Relaxed surfaces of Sc3Se8Rb4Sb3 (P-3m1)

Miller indices refer to the conventional cell with roughly a = 4.1 Å, c = 34.8 Å. A slab's termination, or an adsorbate's site, needn't be the most stable one. Unless it was free, the lattice is the bulk crystal's, which may come from another functional.

A (0001) slab (8 Rb, 6 Sb, 6 Sc and 16 Se atoms), relaxed in r2SCAN+rVV10 with the first 26 atoms held:
36
Lattice="4.083 0 0 0 7.072 0 0 0 51.0271" pbc="T T F"
Se 2.041 1.179 13.349
Se 0 4.715 13.349
Rb 0 0 15.779
Rb 2.041 3.536 15.779
Se 0 2.357 18.204
Se 2.041 5.893 18.204
Sc 2.041 1.179 19.646
Sc 0 4.715 19.646
Se 0 0 21.088
Se 2.041 3.536 21.088
Rb 0 2.357 23.513
Rb 2.041 5.893 23.513
Se 2.041 1.179 25.939
Se 0 4.715 25.939
Sc 0 0 27.381
Sc 2.041 3.536 27.381
Se 0 2.357 28.822
Se 2.041 5.893 28.822
Rb 2.041 1.179 31.248
Rb 0 4.715 31.248
Se 0 0 33.674
Se 2.041 3.536 33.674
Sc 0 2.357 35.115
Sc 2.041 5.893 35.115
Se 2.041 1.179 36.557
Se 0 4.715 36.557
Sb 2.041 1.135 8.246
Sb 2.041 3.694 9.502
Sb 0 6.868 9.738
Sb 0 2.478 11.177
Sb 2.041 6.065 12.106
Rb 2.041 3.539 39
Rb 0 7.066 38.979
Se 0 2.308 41.346
Se 2.041 5.874 41.504
Sb 0 4.424 42.561

A (01-16) slab (16 Rb, 12 Sb, 12 Sc and 32 Se atoms), relaxed in r2SCAN+rVV10 with the first 36 atoms held:
72
Lattice="4.083 0 0 0 41.0369 0 0 0 25.5811" pbc="T T F"
Se 0 24.651 10.977
Se 0 33.709 11.014
Se 0 1.73 11.051
Se 0 10.792 11.085
Sb 2.041 12.827 11.234
Rb 2.041 21.966 11.221
Sc 2.041 26.495 11.24
Sc 2.041 3.574 11.314
Rb 2.041 8.103 11.333
Sb 0 15.034 11.277
Sb 2.041 17.242 11.321
Rb 2.041 31.024 11.259
Sc 2.041 35.553 11.277
Rb 2.041 40.082 11.296
Se 0 19.276 11.469
Se 0 28.338 11.504
Se 0 37.396 11.541
Se 0 5.418 11.578
Se 2.041 26.479 14.004
Se 2.041 35.537 14.04
Se 2.041 3.559 14.077
Se 2.041 12.62 14.112
Rb 0 23.794 14.248
Rb 0 0.873 14.322
Sc 0 5.402 14.341
Sb 0 14.655 14.26
Sb 2.041 16.862 14.304
Sb 0 19.07 14.348
Sc 0 28.323 14.267
Rb 0 32.852 14.285
Sc 0 37.381 14.304
Rb 0 9.931 14.36
Se 2.041 21.105 14.496
Se 2.041 30.166 14.531
Se 2.041 7.246 14.604
Se 2.041 39.224 14.568
Rb 0 20.052 7.907
Se 2.041 22.95 7.941
Rb 0 29.216 7.948
Se 2.041 0.004 7.998
Rb 0 6.106 8.021
Se 2.041 32.033 7.96
Rb 0 38.254 7.983
Se 2.041 8.812 8.11
Sb 2.041 13.006 8.188
Sb 0 10.671 8.436
Sb 0 15.096 8.402
Sc 0 24.636 8.42
Sc 0 1.677 8.497
Se 2.041 3.545 8.54
Se 2.041 26.529 8.478
Sc 0 33.712 8.458
Se 2.041 35.593 8.513
Se 2.041 17.391 8.65
Se 0 14.505 16.931
Se 0 28.352 17.041
Se 0 5.368 17.104
Sb 2.041 21.225 17.145
Sc 2.041 30.22 17.084
Se 0 37.341 17.068
Sc 2.041 39.222 17.123
Sc 2.041 7.261 17.161
Sb 2.041 16.8 17.179
Sb 0 18.891 17.393
Se 0 23.085 17.471
Rb 2.041 2.68 17.633
Se 0 8.946 17.64
Rb 2.041 25.79 17.56
Se 0 31.893 17.583
Rb 2.041 34.679 17.598
Se 0 40.901 17.621
Rb 2.041 11.845 17.674

A (0001) slab (4 Rb, 3 Sb, 3 Sc and 8 Se atoms), relaxed in r2SCAN+rVV10 with the first 12 atoms held:
18
Lattice="4.083 0 0 -2.0415 3.536 0 0 0 48.5971" pbc="T T F"
Se 0 0 13.258
Rb 0 2.357 15.684
Se 2.041 1.179 18.11
Sc 0 0 19.551
Se 0 2.357 20.993
Rb 2.041 1.179 23.419
Se 0 0 25.844
Sc 0 2.357 27.286
Se 2.041 1.179 28.728
Rb 0 0 31.153
Se 0 2.357 33.583
Sb 2.041 1.179 35.248
Rb 0 0 8.011
Se 0 2.357 10.355
Sc 2.041 1.179 11.831
Sb 0 0 37.045
Sb 0 2.357 39.073
Se 2.041 1.179 40.594

A (11-20) slab (24 Rb, 18 Sb, 18 Sc and 48 Se atoms), relaxed in r2SCAN+rVV10 with the first 36 atoms held:
108
Lattice="7.072 0 0 0 35.1271 0 0 0 26.1075" pbc="T T F"
Sc 0 0 12.033
Se 2.357 1.442 12.033
Rb 4.715 3.867 12.033
Se 0 6.293 12.033
Sc 2.357 7.734 12.033
Se 4.715 9.176 12.033
Rb 0 11.601 12.033
Se 2.357 14.031 12.033
Sb 4.715 15.696 12.033
Sb 0 17.564 12.033
Sb 2.357 19.431 12.033
Se 4.715 21.096 12.033
Rb 0 23.526 12.033
Se 2.357 25.951 12.033
Sc 4.715 27.393 12.033
Se 0 28.834 12.033
Rb 2.357 31.26 12.033
Se 4.715 33.686 12.033
Sc 3.536 0 14.074
Se 5.893 1.442 14.074
Rb 1.179 3.867 14.074
Se 3.536 6.293 14.074
Sc 5.893 7.734 14.074
Se 1.179 9.176 14.074
Rb 3.536 11.601 14.074
Se 5.893 14.031 14.074
Sb 1.179 15.696 14.074
Sb 3.536 17.564 14.074
Sb 5.893 19.431 14.074
Se 1.179 21.096 14.074
Rb 3.536 23.526 14.074
Se 5.893 25.951 14.074
Sc 1.179 27.393 14.074
Se 3.536 28.834 14.074
Rb 5.893 31.26 14.074
Se 1.179 33.686 14.074
Rb 6.953 11.406 7.32
Rb 0.119 23.721 7.32
Sb 0 17.564 7.438
Rb 4.705 3.865 7.538
Rb 2.367 31.262 7.538
Se 2.169 14.092 7.74
Se 4.903 21.035 7.74
Sb 4.541 15.605 7.755
Sb 2.531 19.523 7.755
Se 2.138 1.318 7.923
Se 0.192 6.415 7.919
Se 4.458 9.046 7.925
Se 2.614 26.082 7.925
Se 6.88 28.712 7.919
Se 4.934 33.809 7.923
Sc 0 0 8.478
Sc 2.332 7.723 8.486
Sc 4.74 27.404 8.486
Se 5.776 14.033 9.374
Sb 1.04 15.784 9.415
Sb 6.032 19.343 9.415
Se 1.296 21.094 9.374
Sb 3.536 17.564 9.704
Rb 3.456 11.683 9.833
Rb 3.616 23.444 9.833
Sc 3.536 0 9.873
Rb 1.171 3.866 9.904
Sc 5.879 7.736 9.881
Sc 1.193 27.391 9.881
Rb 5.901 31.261 9.904
Se 5.814 1.555 10.072
Se 3.604 6.173 10.076
Se 1.085 9.286 10.072
Se 5.987 25.841 10.072
Se 3.468 28.954 10.076
Se 1.258 33.572 10.072
Se 2.278 1.555 16.036
Se 0.068 6.173 16.031
Se 4.621 9.286 16.036
Se 2.451 25.841 16.036
Se 7.004 28.954 16.031
Se 4.794 33.572 16.036
Sc 0 0 16.234
Rb 4.707 3.866 16.204
Sc 2.343 7.736 16.227
Sc 4.729 27.391 16.227
Rb 2.365 31.261 16.204
Rb 6.992 11.683 16.274
Rb 0.08 23.444 16.274
Sb 0 17.564 16.403
Se 2.24 14.033 16.733
Sb 4.576 15.784 16.693
Sb 2.496 19.343 16.693
Se 4.832 21.094 16.733
Sc 3.536 0 17.629
Sc 5.868 7.723 17.621
Sc 1.204 27.404 17.621
Se 5.674 1.318 18.184
Se 3.728 6.415 18.188
Se 0.922 9.046 18.183
Se 6.15 26.082 18.183
Se 3.344 28.712 18.188
Se 1.398 33.809 18.184
Se 5.705 14.092 18.368
Sb 1.005 15.605 18.352
Sb 6.067 19.523 18.352
Se 1.367 21.035 18.368
Rb 1.169 3.865 18.569
Rb 5.903 31.262 18.569
Sb 3.536 17.564 18.67
Rb 3.417 11.406 18.788
Rb 3.655 23.721 18.788

A (11-22) slab (24 Rb, 18 Sb, 18 Sc and 48 Se atoms), relaxed in r2SCAN+rVV10 with the first 44 atoms held:
108
Lattice="7.072 0 0 0 35.3636 0 0 0 29.2793" pbc="T T F"
Se 0 5.308 12.324
Rb 3.536 22.661 12.286
Sc 2.357 6.74 12.491
Se 5.893 25.07 12.566
Se 4.715 8.172 12.657
Sc 1.179 26.502 12.733
Rb 0 10.581 12.937
Se 3.536 27.934 12.899
Se 2.357 12.995 13.218
Rb 5.893 30.344 13.179
Sb 4.715 14.649 13.41
Se 1.179 32.753 13.459
Sb 0 16.503 13.626
Sc 3.536 34.185 13.626
Se 5.893 0.253 13.792
Sb 2.357 18.358 13.841
Se 4.715 20.012 14.034
Rb 1.179 2.663 14.072
Rb 0 22.426 14.314
Se 3.536 5.072 14.352
Sc 5.893 6.504 14.519
Se 2.357 24.834 14.594
Se 1.179 7.937 14.685
Sc 4.715 26.267 14.761
Se 0 27.699 14.927
Rb 3.536 10.345 14.965
Se 5.893 12.759 15.246
Rb 2.357 30.108 15.207
Sb 1.179 14.413 15.438
Se 4.715 32.517 15.487
Sb 3.536 16.268 15.654
Sc 0 33.949 15.654
Se 2.357 0.018 15.82
Sb 5.893 18.122 15.869
Rb 4.715 2.427 16.1
Se 1.179 19.776 16.061
Rb 3.536 22.19 16.342
Se 0 4.837 16.38
Sc 2.357 6.268 16.547
Se 5.893 24.599 16.622
Se 4.715 7.701 16.713
Sc 1.179 26.031 16.788
Rb 0 10.11 16.993
Se 3.536 27.463 16.955
Rb 3.891 23.582 7.534
Se 1.523 21.253 7.602
Se 6.178 25.893 8.439
Rb 5.946 30.899 8.709
Se 3.38 28.385 8.827
Sb 6.948 17.031 9.204
Sc 1.257 27.013 9.228
Sb 2.345 19.602 9.252
Se 1.412 33.366 9.391
Sb 4.729 15.186 9.47
Rb 1.199 3.215 9.612
Se 5.69 0.613 9.695
Se 4.719 20.653 9.764
Rb 0.004 23.057 9.948
Sc 3.55 34.61 10.097
Se 3.697 5.642 10.288
Rb 3.199 10.886 10.438
Se 0.971 8.321 10.616
Se 2.483 25.232 10.59
Sc 4.75 26.818 10.6
Sc 5.876 6.932 10.825
Se 5.639 13.321 11.021
Se 7.038 28.309 11.018
Rb 2.378 30.634 11.093
Sb 1.121 15.408 11.163
Sb 5.895 18.801 11.333
Sb 3.561 16.807 11.503
Se 1.143 20.31 11.543
Se 4.808 32.878 11.498
Sc 0.01 34.447 11.478
Se 2.291 0.602 11.863
Rb 4.734 2.922 11.947
Rb 5.874 29.849 17.332
Se 1.245 32.169 17.416
Se 2.393 12.461 17.736
Sb 7.047 15.964 17.776
Sc 3.526 33.687 17.801
Se 5.8 35.257 17.781
Sb 4.713 13.969 17.947
Sb 2.414 17.363 18.117
Rb 1.158 2.137 18.186
Se 3.569 4.462 18.262
Se 4.969 19.45 18.258
Sc 4.732 25.839 18.454
Sc 5.858 5.953 18.679
Se 1.053 7.539 18.689
Se 2.565 24.45 18.664
Rb 0.337 21.885 18.842
Se 6.911 27.128 18.992
Sc 7.058 33.525 19.182
Rb 3.532 9.714 19.331
Se 5.889 12.118 19.515
Se 4.918 32.158 19.584
Rb 2.337 29.556 19.668
Sb 5.879 17.585 19.809
Se 2.124 34.768 19.888
Sb 1.191 13.169 20.027
Sc 2.279 5.757 20.051
Sb 3.66 15.74 20.075
Se 0.156 4.386 20.453
Rb 4.662 1.872 20.571
Se 4.43 6.878 20.84
Rb 6.717 9.189 21.745
Se 2.013 11.518 21.677
